Relaxed structures from a DFT study of an N dangling bond (backed by three Ga) near the interface of Al2O3 on GaN(0001)

They can include metastable forms and reference structures, such as a clean host or a free molecule. Learned potentials proposed many of the starting structures, and made any amorphous part.

A reaction's end (Al52Ga75H5N75O79, net moment 1 μB), relaxed in HSE06 under constraints:
286
Lattice="11.4785 0 0 -0.4415 11.47 0 -0.3313 -0.3754 23.6772" pbc="T T T"
N 7.862 5.49 0.043
N 0.797 10.091 0.042
N 8.747 2.46 0.102
N 2.527 4.007 0.082
N 10.965 4.795 0.136
N 6.963 8.543 0.148
N 0.336 1.691 0.197
N 4.741 6.271 0.179
N 3.898 9.363 0.189
N 1.681 7.065 0.261
N 10.043 7.836 0.286
N 9.158 10.892 0.278
N 6.53 0.17 0.487
Ga 5.141 1.5 0.677
Ga 2.157 2.197 0.705
Ga 7.358 3.735 0.671
Ga 4.313 4.471 0.75
Ga 2.546 10.631 0.747
Ga 10.481 3.018 0.773
Ga 1.232 5.247 0.813
Ga 9.575 6.007 0.8
Ga 6.557 6.741 0.771
Ga 3.474 7.575 0.829
Ga 0.339 8.36 0.835
Ga 5.661 9.788 0.837
Ga 10.97 11.338 0.8
Ga 8.331 0.742 0.867
Ga 8.682 9.085 0.88
N 5.177 1.453 2.679
N 2.112 2.204 2.676
N 10.505 2.978 2.723
N 7.399 3.727 2.674
N 4.31 4.492 2.712
N 6.532 6.785 2.732
N 2.543 10.625 2.712
N 10.957 11.376 2.742
N 8.308 0.698 2.799
N 1.232 5.266 2.752
N 9.614 6.018 2.752
N 3.436 7.565 2.763
N 0.354 8.333 2.77
N 8.724 9.093 2.805
N 5.647 9.841 2.78
Ga 5.643 3.221 3.339
Ga 6.512 0.186 3.356
Ga 3.429 0.938 3.351
Ga 0.354 1.7 3.361
Ga 8.732 2.492 3.38
Ga 2.553 3.977 3.364
Ga 10.944 4.754 3.389
Ga 7.843 5.498 3.359
Ga 4.764 6.275 3.359
Ga 1.672 7.047 3.4
Ga 10.059 7.805 3.39
Ga 6.962 8.562 3.412
Ga 3.866 9.357 3.382
Ga 0.798 10.114 3.404
Ga 9.187 10.882 3.407
N 6.52 0.181 5.312
N 3.424 0.936 5.308
N 0.349 1.693 5.319
N 8.743 2.473 5.333
N 5.646 3.226 5.298
N 2.542 3.983 5.322
N 10.945 4.749 5.342
N 7.851 5.516 5.312
N 4.76 6.289 5.313
N 1.665 7.042 5.346
N 10.065 7.807 5.34
N 3.866 9.356 5.33
N 0.786 10.105 5.347
N 6.97 8.585 5.352
N 9.189 10.878 5.352
Ga 5.189 1.446 5.947
Ga 4.316 4.499 5.929
Ga -0.085 -0.084 5.996
Ga 8.29 0.68 5.959
Ga 2.105 2.201 5.977
Ga 10.512 2.963 5.982
Ga 7.408 3.739 5.955
Ga 1.227 5.26 5.989
Ga 9.613 6.023 5.966
Ga 6.532 6.792 5.952
Ga 3.434 7.566 5.955
Ga 0.346 8.321 5.989
Ga 8.749 9.089 5.978
Ga 5.637 9.87 5.957
Ga 2.545 10.629 5.979
N 8.295 0.669 7.913
N 5.176 1.45 7.894
N 2.098 2.2 7.937
N 10.522 2.951 7.941
N 7.415 3.74 7.902
N 4.313 4.51 7.872
N 9.609 6.02 7.916
N 6.542 6.812 7.895
N 3.428 7.572 7.903
N 0.349 8.312 7.942
N 8.767 9.089 7.926
N 5.634 9.881 7.904
N 2.534 10.628 7.926
N -0.072 -0.095 7.951
N 1.218 5.259 7.96
Ga 8.739 2.453 8.537
Ga 5.635 3.233 8.502
Ga 2.572 3.978 8.544
Ga 4.77 6.298 8.489
Ga 6.979 8.616 8.512
Ga 3.866 9.363 8.538
Ga 6.514 0.202 8.551
Ga 3.424 0.932 8.583
Ga 0.351 1.669 8.631
Ga 10.906 4.748 8.578
Ga 7.845 5.527 8.557
Ga 1.678 7.055 8.575
Ga 10.068 7.787 8.584
Ga 0.792 10.082 8.614
Ga 9.196 10.88 8.576
N 5.632 3.256 10.427
N 4.784 6.319 10.411
N 6.991 8.668 10.444
N 6.49 0.249 10.498
N 3.399 0.928 10.537
N 8.741 2.458 10.473
N 2.6 3.977 10.505
N 7.815 5.533 10.518
N 10.072 7.753 10.537
N 3.854 9.377 10.478
N 9.22 10.887 10.523
N 0.347 1.637 10.627
N 10.876 4.745 10.552
N 1.699 7.029 10.558
N 0.805 10.018 10.578
Ga 7.392 3.72 11.048
Ga 1.224 5.217 11.003
Ga 10.474 2.93 11.141
Ga 4.378 4.557 11.069
Ga 6.514 6.872 11.066
Ga 3.493 7.588 11.08
Ga 8.776 9.11 11.087
Ga 5.634 9.923 11.056
Ga 8.283 0.675 11.164
Ga 5.15 1.522 11.161
Ga 2.124 2.216 11.206
Ga 2.541 10.615 11.206
Ga 9.535 6.021 11.269
Ga 0.341 8.236 11.251
Ga -0.508 11.271 11.293
H 8.325 0.642 12.704
O 1.09 5.032 12.834
O 6.592 7.392 12.828
O 4.806 1.93 12.933
O 7.314 3.372 12.871
O 4.761 4.773 12.917
O 3.889 7.509 12.879
O 9.082 8.965 12.916
O 5.335 9.996 12.872
O 1.836 2.464 13.046
O 10.391 3.005 13.077
O 9.036 6.138 13.13
O -0.242 10.713 13.09
O 2.56 10.841 13.093
O 0.228 7.855 13.161
Al 5.598 3.301 13.74
Al 8.149 7.677 13.658
Al 0.503 3.593 13.787
Al 5.301 8.383 13.799
Al 8.719 2.901 13.882
Al 4.031 6.074 13.909
Al 0.833 6.379 13.938
Al 4.17 10.891 13.932
Al 10.575 9.209 14.063
Al 1.131 11.143 14.306
Al 2.828 2.403 14.536
O 8.65 1.332 14.751
O -0.294 5.235 14.824
O 2.429 6.201 14.751
O 6.971 8.622 14.844
Al 9.334 5.74 14.91
O 5.525 0.471 15.008
O 4.116 3.583 14.996
O 5.087 6.864 15.049
O 4.255 9.421 14.967
O 9.64 7.626 15.099
O 0.413 0.787 15.173
O 3.033 0.751 15.224
O 6.65 2.974 15.222
O 8.968 4.022 15.174
O 0.708 9.631 15.23
O 9.445 10.249 15.209
Al 10.142 0.504 15.366
O 1.343 3.149 15.359
Al 7.018 1.171 15.586
O 7.525 5.944 15.656
Al 7.967 9.637 15.93
Al 6.502 7.325 16.113
Al 7.46 4.223 16.283
Al 4.495 0.839 16.496
Al 2.418 6.489 16.5
O 7.253 11.087 16.543
Al 0.617 1.976 16.634
Al -0.165 5.064 16.627
Al 4.343 3.957 16.723
Al 4.067 9.156 16.654
O 10.324 1.441 16.839
O 2.581 8.217 16.833
O 0.744 6.495 16.886
Al 0.974 9.098 16.883
O 9.726 5.825 16.954
Al 9.614 7.607 17.017
O 7.968 8.276 17.075
O 6.145 1.424 17.202
O 3.814 2.365 17.282
O 5.325 8.056 17.338
O 5.919 4.516 17.363
O 3.225 5.209 17.401
O 10.766 8.898 17.427
O -0.021 3.555 17.506
O 3.973 10.75 17.456
O 8.503 3.822 17.765
Al 9.553 2.459 18.02
Al 7.143 0.346 18.067
O 1.501 1.404 18.123
O 1.548 9.859 18.468
O 8.487 1.179 18.741
Al 9.058 5.358 18.695
Al 3.276 2.327 18.961
O 9.69 7.218 18.993
Al 5.058 7.677 19.049
Al 10.273 9.314 19.104
Al 1.525 -0.018 19.204
Al 5.885 4.645 19.187
O 2.119 3.684 19.348
O 8.68 10.12 19.342
O 5.905 10.78 19.254
O -0.638 11.03 19.303
Al 0.296 3.476 19.384
O 10.707 4.969 19.443
Al 2.925 5.319 19.368
O 4.637 6.015 19.4
O 3.732 8.806 19.407
Al 4.073 10.645 19.351
O 10.545 2.205 19.503
O 1.669 6.645 19.451
O 3.384 0.612 19.593
Al 1.932 8.447 19.646
Al 9.849 0.503 19.67
O 4.776 3.303 19.669
O 7.53 5.196 19.702
Al -0.201 6.672 19.805
O 6.482 8.078 19.93
Al 7.118 9.661 19.856
O 0.106 8.506 20.064
O 1.566 -0.276 21.135
O 6.81 2.356 21.268
O 0.538 3.633 21.314
O 3.039 5.142 21.304
O 3.917 10.602 21.294
O 9.299 0.636 21.402
Al 5.228 3.013 21.543
O 5.783 4.831 21.538
O 2.02 8.638 21.47
O 3.406 2.292 21.552
O 9.011 3.896 21.593
Al 7.597 5.109 21.639
O 10.798 6.338 21.555
O 7.296 9.688 21.619
Al 3.151 0.461 21.668
O 8.025 6.899 21.724
O 4.817 7.655 21.746
O 10.042 9.269 21.745
H 6.481 0.586 21.842
Al 0.471 9.595 21.766
Al 8.394 2.187 21.892
Al 2.235 3.647 21.867
Al 10.635 4.551 21.933
Al 6.633 8.041 21.881
Al 4.454 5.921 21.996
Al 3.643 9.002 22.01
Al 9.625 7.53 22.136
Al 8.768 10.479 22.136
H 6.38 -0.062 22.22
H -0.014 1.295 22.856
H 1.347 6.718 22.92
N 3.089 0.515 23.649
N 5.264 2.866 23.639

A reaction's end (Al52Ga75H5N75O79, net moment 1 μB), relaxed in HSE06:
286
Lattice="11.4785 0 0 -0.4415 11.47 0 -0.3313 -0.3754 23.6772" pbc="T T T"
N 7.864 5.498 0.039
N 0.799 10.089 0.036
N 8.752 2.457 0.111
N 2.525 4.013 0.087
N 10.961 4.792 0.134
N 6.965 8.554 0.15
N 6.551 0.163 0.245
N 0.344 1.69 0.194
N 4.749 6.264 0.17
N 3.907 9.359 0.19
N 1.686 7.064 0.26
N 10.048 7.834 0.289
N 9.163 10.889 0.277
Ga 5.168 1.48 0.661
Ga 2.17 2.194 0.695
Ga 7.359 3.741 0.669
Ga 4.316 4.468 0.748
Ga 2.551 10.631 0.736
Ga 10.488 3.013 0.778
Ga 1.23 5.248 0.814
Ga 9.578 6.007 0.803
Ga 6.557 6.75 0.768
Ga 3.483 7.57 0.824
Ga 0.345 8.36 0.833
Ga 5.67 9.82 0.831
Ga 10.973 11.338 0.795
Ga 8.312 0.728 0.852
Ga 8.688 9.084 0.881
N 5.192 1.443 2.657
N 2.119 2.203 2.669
N 10.509 2.974 2.724
N 7.401 3.729 2.669
N 4.313 4.489 2.71
N 6.535 6.787 2.729
N 2.546 10.624 2.704
N 10.959 11.376 2.737
N 8.296 0.693 2.777
N 1.233 5.265 2.752
N 9.616 6.017 2.753
N 3.441 7.562 2.76
N 0.358 8.332 2.768
N 8.727 9.092 2.804
N 5.652 9.853 2.765
Ga 3.439 0.937 3.338
Ga 5.646 3.214 3.328
Ga 6.513 0.186 3.363
Ga 0.362 1.698 3.357
Ga 8.732 2.486 3.369
Ga 2.555 3.975 3.359
Ga 10.946 4.752 3.389
Ga 7.844 5.499 3.357
Ga 4.768 6.272 3.357
Ga 1.677 7.046 3.397
Ga 10.063 7.805 3.389
Ga 6.961 8.567 3.404
Ga 3.872 9.358 3.372
Ga 0.802 10.114 3.399
Ga 9.186 10.884 3.397
N 6.523 0.181 5.313
N 3.429 0.935 5.299
N 0.353 1.692 5.315
N 8.745 2.469 5.324
N 5.648 3.223 5.29
N 2.545 3.982 5.318
N 10.947 4.748 5.341
N 7.853 5.515 5.309
N 4.764 6.288 5.31
N 1.668 7.041 5.344
N 10.067 7.807 5.339
N 6.972 8.586 5.346
N 3.87 9.355 5.322
N 0.79 10.105 5.343
N 9.191 10.88 5.344
Ga 5.191 1.446 5.945
Ga 7.411 3.736 5.948
Ga 4.32 4.497 5.924
Ga 6.535 6.793 5.948
Ga -0.082 -0.085 5.991
Ga 8.294 0.68 5.958
Ga 2.11 2.199 5.972
Ga 10.514 2.961 5.977
Ga 1.23 5.258 5.987
Ga 9.615 6.022 5.964
Ga 3.437 7.566 5.951
Ga 0.349 8.321 5.986
Ga 8.751 9.09 5.972
Ga 5.639 9.868 5.955
Ga 2.55 10.629 5.972
N -0.068 -0.096 7.947
N 8.298 0.668 7.91
N 5.179 1.449 7.892
N 2.101 2.199 7.933
N 10.524 2.95 7.937
N 7.418 3.738 7.897
N 4.317 4.509 7.868
N 9.612 6.019 7.913
N 6.545 6.811 7.892
N 3.431 7.572 7.9
N 0.352 8.312 7.939
N 8.77 9.089 7.921
N 5.636 9.88 7.901
N 2.538 10.628 7.921
N 1.222 5.258 7.958
Ga 6.517 0.201 8.549
Ga 8.742 2.452 8.535
Ga 5.639 3.233 8.5
Ga 2.575 3.976 8.542
Ga 4.773 6.297 8.486
Ga 6.982 8.615 8.509
Ga 3.868 9.363 8.536
Ga 3.427 0.931 8.582
Ga 0.355 1.669 8.628
Ga 10.909 4.746 8.575
Ga 7.847 5.526 8.553
Ga 1.681 7.054 8.572
Ga 10.071 7.786 8.581
Ga 0.796 10.082 8.611
Ga 9.199 10.879 8.573
N 5.635 3.256 10.424
N 4.787 6.318 10.409
N 6.994 8.667 10.441
N 6.493 0.247 10.495
N 3.401 0.928 10.537
N 8.744 2.457 10.47
N 2.603 3.976 10.504
N 10.879 4.744 10.549
N 7.818 5.532 10.514
N 10.075 7.752 10.535
N 3.857 9.376 10.476
N 9.223 10.886 10.52
N 0.35 1.637 10.626
N 1.702 7.028 10.556
N 0.809 10.018 10.576
Ga 7.394 3.719 11.047
Ga 1.226 5.216 11.002
Ga 10.477 2.93 11.14
Ga 4.381 4.555 11.068
Ga 6.518 6.871 11.062
Ga 3.495 7.586 11.078
Ga 8.779 9.109 11.084
Ga 5.637 9.922 11.054
Ga 8.286 0.674 11.162
Ga 5.155 1.521 11.159
Ga 2.127 2.216 11.208
Ga 0.344 8.236 11.249
Ga 2.544 10.615 11.207
Ga 9.537 6.02 11.267
Ga -0.504 11.271 11.291
H 8.327 0.64 12.702
O 1.089 5.032 12.833
O 6.597 7.39 12.825
O 4.814 1.929 12.929
O 7.316 3.375 12.87
O 4.757 4.77 12.919
O 3.892 7.507 12.878
O 9.086 8.965 12.914
O 5.341 9.991 12.87
O 1.838 2.465 13.051
O 10.39 3.006 13.076
O 9.037 6.136 13.13
O -0.238 10.714 13.089
O 2.565 10.842 13.096
O 0.23 7.856 13.161
Al 5.598 3.3 13.741
Al 8.153 7.677 13.655
Al 0.501 3.594 13.789
Al 5.306 8.378 13.797
Al 8.719 2.903 13.883
Al 4.03 6.073 13.91
Al 0.832 6.378 13.937
Al 4.177 10.883 13.931
Al 10.579 9.211 14.06
Al 1.133 11.147 14.307
Al 2.822 2.407 14.547
O 2.429 6.2 14.75
O 8.651 1.332 14.751
O -0.296 5.233 14.822
O 6.975 8.618 14.843
Al 9.332 5.737 14.911
O 5.52 0.47 15.009
O 4.117 3.578 15.005
O 5.091 6.862 15.046
O 4.262 9.415 14.967
O 9.641 7.623 15.099
O 0.411 0.789 15.172
O 3.025 0.756 15.233
O 6.652 2.975 15.22
O 8.97 4.019 15.18
O 0.709 9.636 15.231
O 9.446 10.247 15.207
Al 10.14 0.502 15.367
O 1.337 3.151 15.366
Al 7.015 1.17 15.581
O 7.524 5.938 15.663
Al 7.968 9.636 15.929
Al 6.505 7.322 16.113
Al 7.459 4.217 16.29
Al 4.491 0.839 16.5
Al 2.416 6.485 16.5
O 7.255 11.088 16.54
Al 0.618 1.966 16.642
Al -0.169 5.053 16.624
Al 4.345 3.952 16.733
Al 4.068 9.148 16.655
O 10.326 1.424 16.848
O 2.577 8.214 16.828
O 0.746 6.477 16.89
Al 0.976 9.106 16.885
O 9.726 5.824 16.956
Al 9.618 7.608 17.016
O 7.971 8.277 17.075
O 6.145 1.428 17.196
O 3.811 2.362 17.297
O 5.328 8.045 17.34
O 5.921 4.504 17.379
O 3.236 5.217 17.405
O 10.769 8.897 17.431
O -0.039 3.543 17.508
O 3.973 10.744 17.452
O 8.504 3.818 17.771
Al 9.565 2.46 18.022
Al 7.147 0.355 18.061
O 1.501 1.396 18.135
O 1.552 9.856 18.471
O 8.492 1.179 18.745
Al 9.058 5.357 18.693
Al 3.282 2.323 18.985
O 9.692 7.223 18.994
Al 5.067 7.669 19.055
Al 10.271 9.306 19.112
Al 1.531 -0.025 19.218
Al 5.887 4.629 19.208
O 5.904 10.791 19.243
O 2.117 3.693 19.332
Al 4.08 10.633 19.346
O -0.634 11.021 19.316
Al 0.297 3.476 19.386
O 10.703 4.968 19.44
Al 2.92 5.325 19.367
O 4.644 6.005 19.416
O 1.664 6.645 19.448
O 3.734 8.793 19.395
O 8.68 10.12 19.364
O 10.549 2.202 19.511
O 3.401 0.6 19.602
Al 1.935 8.443 19.646
Al 9.856 0.5 19.671
O 4.794 3.269 19.683
O 7.534 5.198 19.709
Al -0.202 6.67 19.805
O 6.484 8.099 19.94
Al 7.108 9.685 19.864
O 0.108 8.504 20.072
O 1.597 -0.29 21.134
O 6.82 2.242 21.279
O 0.524 3.645 21.31
O 3.033 5.149 21.301
O 3.95 10.562 21.294
O 9.321 0.63 21.411
H 5.609 1.068 21.532
O 3.329 2.311 21.528
O 5.796 4.777 21.53
O 2.025 8.621 21.471
Al 5.209 2.931 21.551
O 8.987 3.882 21.595
Al 7.596 5.128 21.648
O 10.784 6.33 21.553
O 7.241 9.758 21.634
Al 3.201 0.467 21.654
O 8.017 6.921 21.726
O 4.826 7.634 21.745
O 10.03 9.262 21.742
Al 0.482 9.592 21.762
Al 8.42 2.161 21.912
Al 2.212 3.667 21.874
Al 10.618 4.547 21.932
Al 6.626 8.067 21.888
Al 4.472 5.892 21.983
Al 3.647 8.974 22.014
Al 9.625 7.529 22.14
Al 8.767 10.473 22.135
H 6.25 -0.262 22.905
H -0.006 1.294 22.852
H 1.353 6.716 22.919
N 3.105 0.513 23.642
N 5.265 2.865 23.641

A reaction's end (Al52Ga75H3N75O79, net moment 1 μB), relaxed in HSE06:
284
Lattice="11.4785 0 0 -0.4415 11.47 0 -0.3313 -0.3754 23.6772" pbc="T T T"
N 7.861 5.496 0.043
N 0.795 10.089 0.038
N 8.744 2.46 0.112
N 2.524 4.007 0.078
N 10.955 4.789 0.125
N 0.335 1.689 0.196
N 4.746 6.269 0.171
N 6.964 8.549 0.154
N 3.902 9.364 0.185
N 1.681 7.064 0.256
N 10.044 7.834 0.291
N 9.16 10.889 0.282
N 6.533 0.175 0.434
Ga 5.141 1.501 0.657
Ga 2.155 2.198 0.701
Ga 7.354 3.737 0.672
Ga 4.308 4.474 0.749
Ga 2.546 10.629 0.742
Ga 10.478 3.014 0.771
Ga 1.224 5.245 0.802
Ga 9.576 6.005 0.801
Ga 6.556 6.745 0.772
Ga 3.477 7.574 0.819
Ga 0.34 8.359 0.833
Ga 5.662 9.798 0.832
Ga 10.971 11.337 0.798
Ga 8.33 0.739 0.859
Ga 8.684 9.085 0.884
N 5.183 1.447 2.665
N 2.113 2.204 2.672
N 10.505 2.976 2.723
N 7.398 3.729 2.674
N 4.308 4.492 2.712
N 1.229 5.264 2.744
N 6.532 6.786 2.732
N 2.542 10.623 2.707
N 10.957 11.375 2.741
N 8.302 0.695 2.791
N 9.614 6.016 2.752
N 3.436 7.563 2.756
N 0.355 8.332 2.769
N 8.725 9.092 2.808
N 5.647 9.845 2.774
Ga 3.431 0.936 3.342
Ga 5.642 3.22 3.332
Ga 6.511 0.184 3.358
Ga 0.355 1.699 3.36
Ga 8.731 2.49 3.375
Ga 2.55 3.977 3.361
Ga 10.944 4.752 3.387
Ga 7.842 5.499 3.359
Ga 4.763 6.274 3.358
Ga 1.673 7.045 3.394
Ga 10.06 7.803 3.39
Ga 6.961 8.564 3.409
Ga 3.866 9.356 3.376
Ga 0.798 10.113 3.402
Ga 9.187 10.882 3.404
N 6.52 0.181 5.312
N 3.425 0.935 5.302
N 0.349 1.692 5.317
N 8.742 2.471 5.33
N 5.645 3.224 5.293
N 2.541 3.983 5.319
N 10.945 4.748 5.341
N 7.85 5.516 5.312
N 4.76 6.289 5.312
N 1.665 7.041 5.342
N 10.065 7.806 5.34
N 3.866 9.355 5.326
N 0.786 10.105 5.346
N 9.188 10.879 5.35
N 6.97 8.585 5.35
Ga 5.188 1.446 5.946
Ga 4.316 4.499 5.926
Ga -0.084 -0.084 5.994
Ga 8.29 0.68 5.96
Ga 2.106 2.2 5.974
Ga 10.512 2.962 5.98
Ga 7.407 3.738 5.952
Ga 1.226 5.259 5.988
Ga 9.612 6.023 5.966
Ga 6.532 6.793 5.951
Ga 3.433 7.565 5.953
Ga 0.346 8.32 5.987
Ga 8.748 9.09 5.976
Ga 5.636 9.87 5.956
Ga 2.546 10.629 5.976
N -0.072 -0.095 7.949
N 8.295 0.669 7.913
N 5.176 1.45 7.893
N 2.098 2.2 7.935
N 10.521 2.951 7.94
N 7.415 3.74 7.9
N 4.314 4.511 7.869
N 9.609 6.02 7.916
N 6.542 6.812 7.895
N 3.428 7.573 7.902
N 0.349 8.312 7.941
N 8.767 9.09 7.925
N 5.634 9.881 7.904
N 2.534 10.629 7.923
N 1.219 5.259 7.959
Ga 8.739 2.453 8.536
Ga 5.635 3.234 8.502
Ga 2.572 3.978 8.542
Ga 4.77 6.299 8.489
Ga 6.979 8.616 8.513
Ga 3.865 9.364 8.538
Ga 6.513 0.202 8.552
Ga 3.424 0.932 8.582
Ga 0.351 1.669 8.629
Ga 10.906 4.748 8.578
Ga 7.845 5.528 8.556
Ga 1.678 7.055 8.575
Ga 10.068 7.787 8.584
Ga 0.792 10.083 8.613
Ga 9.196 10.88 8.576
N 5.632 3.257 10.427
N 4.784 6.32 10.411
N 6.991 8.669 10.444
N 6.489 0.25 10.499
N 3.399 0.928 10.537
N 8.742 2.459 10.472
N 2.601 3.978 10.504
N 7.816 5.535 10.518
N 10.072 7.754 10.537
N 3.854 9.377 10.478
N 9.22 10.887 10.523
N 0.347 1.638 10.626
N 10.877 4.746 10.552
N 1.7 7.03 10.559
N 0.805 10.019 10.578
Ga 7.392 3.72 11.047
Ga 1.224 5.218 11.004
Ga 10.475 2.931 11.141
Ga 4.378 4.558 11.07
Ga 6.515 6.873 11.067
Ga 3.493 7.588 11.082
Ga 8.776 9.111 11.088
Ga 5.633 9.924 11.058
Ga 8.283 0.675 11.164
Ga 5.15 1.524 11.162
Ga 2.124 2.217 11.204
Ga 2.541 10.615 11.207
Ga 9.535 6.022 11.27
Ga 0.341 8.237 11.251
Ga -0.507 11.271 11.294
H 8.324 0.64 12.704
O 1.093 5.035 12.835
O 6.592 7.394 12.829
O 4.802 1.938 12.934
O 7.315 3.374 12.87
O 4.761 4.776 12.919
O 3.89 7.511 12.882
O 9.082 8.966 12.918
O 5.334 9.997 12.874
O 1.838 2.465 13.044
O 10.392 3.009 13.078
O 9.036 6.14 13.132
O -0.241 10.712 13.092
O 2.56 10.84 13.094
O 0.23 7.856 13.162
Al 5.6 3.306 13.741
Al 8.149 7.679 13.66
Al 0.506 3.594 13.787
Al 5.302 8.385 13.802
Al 8.72 2.907 13.883
Al 4.033 6.077 13.912
Al 0.836 6.381 13.94
Al 4.169 10.892 13.937
Al 10.575 9.209 14.065
Al 1.132 11.14 14.309
Al 2.833 2.403 14.532
O 8.652 1.335 14.747
O -0.291 5.238 14.827
O 2.432 6.202 14.754
O 6.972 8.625 14.847
Al 9.336 5.743 14.912
O 5.528 0.474 15.008
O 4.119 3.585 15.001
O 4.259 9.422 14.973
O 5.089 6.867 15.053
O 9.642 7.628 15.101
O 0.416 0.786 15.175
O 3.037 0.752 15.223
O 6.654 2.98 15.22
O 8.97 4.026 15.177
O 0.708 9.628 15.235
O 9.446 10.252 15.211
Al 10.144 0.508 15.365
O 1.348 3.148 15.356
Al 7.02 1.175 15.583
O 7.527 5.947 15.662
Al 7.968 9.642 15.933
Al 6.504 7.329 16.119
Al 7.461 4.226 16.287
Al 4.497 0.842 16.497
Al 2.424 6.494 16.503
O 7.257 11.095 16.545
Al 0.621 1.979 16.635
Al -0.16 5.072 16.629
Al 4.344 3.958 16.728
Al 4.071 9.161 16.661
O 10.326 1.455 16.833
O 2.587 8.219 16.839
O 0.748 6.505 16.886
Al 0.972 9.091 16.888
O 9.73 5.829 16.96
Al 9.615 7.611 17.019
O 7.969 8.281 17.077
O 6.148 1.435 17.197
O 3.815 2.366 17.288
O 5.327 8.057 17.348
O 5.92 4.518 17.37
O 3.229 5.215 17.41
O 10.763 8.901 17.437
O -0.007 3.564 17.508
O 3.974 10.756 17.459
O 8.506 3.824 17.77
Al 9.556 2.46 18.024
Al 7.145 0.361 18.066
O 1.499 1.401 18.122
O 1.546 9.854 18.472
O 8.494 1.181 18.746
Al 9.06 5.36 18.697
Al 3.291 2.327 18.973
O 9.693 7.22 19
Al 5.067 7.687 19.064
Al 10.266 9.309 19.118
Al 1.524 -0.02 19.204
Al 5.887 4.645 19.197
O 5.902 10.801 19.247
O -0.639 11.026 19.307
Al 0.304 3.473 19.383
O 2.129 3.683 19.354
Al 2.927 5.325 19.373
O 4.645 6.02 19.416
O 3.738 8.817 19.421
O 8.676 10.123 19.375
Al 4.083 10.657 19.359
O 10.554 2.203 19.5
O 10.704 4.964 19.45
O 1.668 6.648 19.457
O 3.384 0.608 19.597
Al 9.854 0.505 19.681
O 4.796 3.287 19.672
O 7.532 5.205 19.705
Al 1.935 8.451 19.651
Al -0.203 6.67 19.815
O 6.486 8.11 19.945
Al 7.102 9.702 19.884
O 0.106 8.505 20.081
O 1.573 -0.279 21.134
O 6.739 2.137 21.337
O 0.533 3.63 21.311
O 3.044 5.14 21.303
O 3.959 10.624 21.314
O 9.313 0.635 21.413
O 3.401 2.288 21.549
O 5.799 4.787 21.534
O 2.033 8.653 21.47
Al 5.234 2.956 21.552
O 8.965 3.864 21.589
Al 7.598 5.129 21.649
O 10.777 6.322 21.557
O 7.239 9.756 21.65
Al 3.159 0.458 21.668
O 8.014 6.92 21.729
O 4.823 7.648 21.748
O 10.025 9.265 21.747
Al 0.472 9.595 21.765
Al 8.344 2.141 21.902
Al 2.233 3.647 21.861
Al 10.607 4.525 21.918
Al 6.626 8.071 21.892
Al 4.473 5.903 21.985
Al 3.659 9.011 22.005
Al 9.622 7.529 22.142
Al 8.758 10.48 22.139
H -0.019 1.293 22.854
H 1.346 6.716 22.915
N 3.086 0.514 23.647
N 5.257 2.873 23.649
